Relaxed crystal structures

WMoO6 (P21/m), relaxed in r2SCAN+U:
{"group": "P2_1/m", "cell": {"a": 3.828, "b": 3.708, "c": 14.569, "beta": 89.78}, "sites": [["Mo", "2e", 0.0612, 0.25, 0.1009], ["O", "2e", 0.5161, 0.25, 0.0834], ["O", "2e", 0.0264, 0.25, 0.215], ["O", "2e", -0.003, 0.75, 0.0647], ["W", "2e", 0.5451, 0.75, 0.3976], ["O", "2e", 0.0153, 0.75, 0.415], ["O", "2e", 0.5254, 0.75, 0.2823], ["O", "2e", 0.5001, 0.25, 0.4348]]}

TaMoO5 (C2/m), relaxed in r2SCAN+U:
{"group": "C2/m", "cell": {"a": 12.62, "b": 3.878, "c": 7.872, "beta": 90.95}, "sites": [["Mo", "4i", 0.3479, 0, 0.2182], ["Ta", "4i", 0.3537, 0, 0.713], ["O", "4i", 0.5018, 0, 0.2433], ["O", "4i", 0.8151, 0, 0.2511], ["O", "4i", 0.8172, 0, 0.7472], ["O", "4i", 0.3459, 0, 0.9986], ["O", "4i", 0.352, 0, 0.4844]]}

VMoO5 (C2/m), relaxed in r2SCAN+U:
{"group": "C2/m", "cell": {"a": 11.772, "b": 3.737, "c": 8.383, "beta": 90.73}, "sites": [["Mo", "4i", 0.3476, 0, 0.2059], ["V", "4i", 0.3525, 0, 0.6879], ["O", "4i", 0.504, 0, 0.2527], ["O", "4i", 0.8153, 0, 0.2593], ["O", "4i", 0.8189, 0, 0.7372], ["O", "4i", 0.3486, 0, 1.0054], ["O", "4i", 0.3552, 0, 0.4977]]}

GeMoO5 (Cmcm), relaxed in r2SCAN+U:
{"group": "Cmcm", "cell": {"a": 3.686, "b": 12.463, "c": 7.324}, "sites": [["Ge", "4c", 0, 0.1503, 0.25], ["Mo", "4c", 0, 0.8578, 0.25], ["O", "4c", 0, 0.001, 0.25], ["O", "4c", 0, 0.3109, 0.25], ["O", "4c", 0, 0.6826, 0.25], ["O", "8f", 0, 0.1481, 0.5008]]}

WMoO6 (Pmn21), relaxed in r2SCAN+U:
{"group": "Pmn2_1", "cell": {"a": 5.338, "b": 7.708, "c": 5.209}, "sites": [["W", "2a", 0, 0.0376, 0], ["Mo", "2a", 0, 0.5412, 0.0401], ["O", "2a", 0, 0.2559, 0.0895], ["O", "2a", 0, 0.7544, 0.9317], ["O", "4b", 0.2456, 0.4586, 0.7576], ["O", "4b", 0.2458, 0.9618, 0.2637]]}
